Relaxed crystal structures

Ta4Ru5Rh (C2/m), relaxed in r2SCAN:
{"group": "C2/m", "cell": {"a": 14.284, "b": 4.204, "c": 5.438, "beta": 110.04}, "sites": [["Ta", "4i", 0.1977, 0, 0.6308], ["Ta", "4i", 0.4152, 0, 0.1503], ["Ru", "2a", 0, 0, 0], ["Ru", "4i", 0.2051, 0, 0.1231], ["Ru", "4i", 0.3858, 0, 0.6411], ["Rh", "2c", 0, 0, 0.5]]}

RuRh (Pmma), relaxed in r2SCAN:
{"group": "Pmma", "cell": {"a": 4.289, "b": 2.7, "c": 4.696}, "sites": [["Ru", "2e", 0.25, 0, 0.3373], ["Rh", "2f", 0.25, 0.5, 0.8358]]}

RuRh2 (R-3m), relaxed in r2SCAN:
{"group": "R-3m", "cell": {"a": 2.693, "c": 39.149}, "sites": [["Ru", "6c", 0, 0, 0.3068], ["Rh", "6c", 0, 0, 0.4152], ["Rh", "6c", 0, 0, 0.1388]]}

Ru2Rh3 (R-3m), relaxed in r2SCAN:
{"group": "R-3m", "cell": {"a": 2.701, "c": 32.392}, "sites": [["Ru", "6c", 0, 0, 0.1347], ["Rh", "3a", 0, 0, 0], ["Rh", "6c", 0, 0, 0.2651]]}

RuRh (C2/m), relaxed in r2SCAN:
{"group": "C2/m", "cell": {"a": 9.802, "b": 2.705, "c": 12.686, "beta": 103.72}, "sites": [["Ru", "4i", 0.8612, 0, 0.9862], ["Ru", "4i", 0.5286, 0, 0.1513], ["Ru", "4i", 0.1921, 0, 0.8216], ["Rh", "4i", 0.1948, 0, 0.3162], ["Rh", "4i", 0.8613, 0, 0.4863], ["Rh", "4i", 0.5286, 0, 0.6548]]}

Ru2Rh3 (P-3m1), relaxed in r2SCAN:
{"group": "P-3m1", "cell": {"a": 2.695, "c": 10.848}, "sites": [["Ru", "2d", "1/3", "2/3", 0.5957], ["Rh", "1a", 0, 0, 0], ["Rh", "2d", "1/3", "2/3", 0.2053]]}

RuRh2 (P-3m1), relaxed in PBEsol:
{"group": "P-3m1", "cell": {"a": 2.689, "c": 12.909}, "sites": [["Ru", "2d", "1/3", "2/3", 0.0802], ["Rh", "2d", "1/3", "2/3", 0.7541], ["Rh", "2d", "1/3", "2/3", 0.416]]}

Ru5Rh7 (R-3m), relaxed in r2SCAN:
{"group": "R-3m", "cell": {"a": 5.383, "c": 39.132}, "sites": [["Ru", "6c", 0, 0, 0.3072], ["Ru", "18h", 0.5002, 0.4998, 0.3067], ["Ru", "6c", 0, 0, 0.1389], ["Rh", "18h", 0.5008, 0.4992, 0.1392], ["Rh", "6c", 0, 0, 0.4149], ["Rh", "18h", 0.5009, 0.4991, 0.4155]]}

TaRu8Rh19 (P3m1), relaxed in r2SCAN:
{"group": "P3m1", "cell": {"a": 5.409, "c": 15.226}, "sites": [["Ta", "1a", 0, 0, 0.0009], ["Rh", "3d", 0.4999, 0.5001, 0.0004], ["Rh", "1b", "1/3", "2/3", 0.1449], ["Rh", "3d", 0.8332, 0.1668, 0.1444], ["Rh", "1c", "2/3", "1/3", 0.2932], ["Rh", "3d", 0.1667, 0.8333, 0.2885], ["Rh", "1a", 0, 0, 0.4341], ["Rh", "3d", 0.5002, 0.4998, 0.4351], ["Ru", "1c", "2/3", "1/3", 0.5756], ["Ru", "3d", 0.1665, 0.8335, 0.5762], ["Ru", "1a", 0, 0, 0.713], ["Ru", "3d", 0.5007, 0.4993, 0.7112], ["Rh", "1c", "2/3", "1/3", 0.8539], ["Rh", "3d", 0.168, 0.832, 0.8544]]}

Ru5Rh7 (R3m), relaxed in r2SCAN:
{"group": "R3m", "cell": {"a": 2.699, "c": 77.813}, "sites": [["Ru", "3a", 0, 0, 0], ["Ru", "3a", 0, 0, 0.36], ["Rh", "3a", 0, 0, 0.0542], ["Rh", "3a", 0, 0, 0.4162], ["Ru", "3a", 0, 0, 0.1106], ["Ru", "3a", 0, 0, 0.471], ["Ru", "3a", 0, 0, 0.1646], ["Rh", "3a", 0, 0, 0.5258], ["Rh", "3a", 0, 0, 0.2208], ["Rh", "3a", 0, 0, 0.9155], ["Rh", "3a", 0, 0, 0.6102], ["Rh", "3a", 0, 0, 0.3056]]}

Ru5Rh7 (P3m1), relaxed in r2SCAN:
{"group": "P3m1", "cell": {"a": 2.697, "c": 25.98}, "sites": [["Ru", "1a", 0, 0, 0], ["Ru", "1c", "2/3", "1/3", 0.0808], ["Ru", "1a", 0, 0, 0.1633], ["Ru", "1c", "2/3", "1/3", 0.2458], ["Ru", "1a", 0, 0, 0.3265], ["Rh", "1c", "2/3", "1/3", 0.4095], ["Rh", "1a", 0, 0, 0.4946], ["Rh", "1b", "1/3", "2/3", 0.5788], ["Rh", "1c", "2/3", "1/3", 0.6629], ["Rh", "1a", 0, 0, 0.7471], ["Rh", "1b", "1/3", "2/3", 0.8311], ["Rh", "1c", "2/3", "1/3", 0.9169]]}
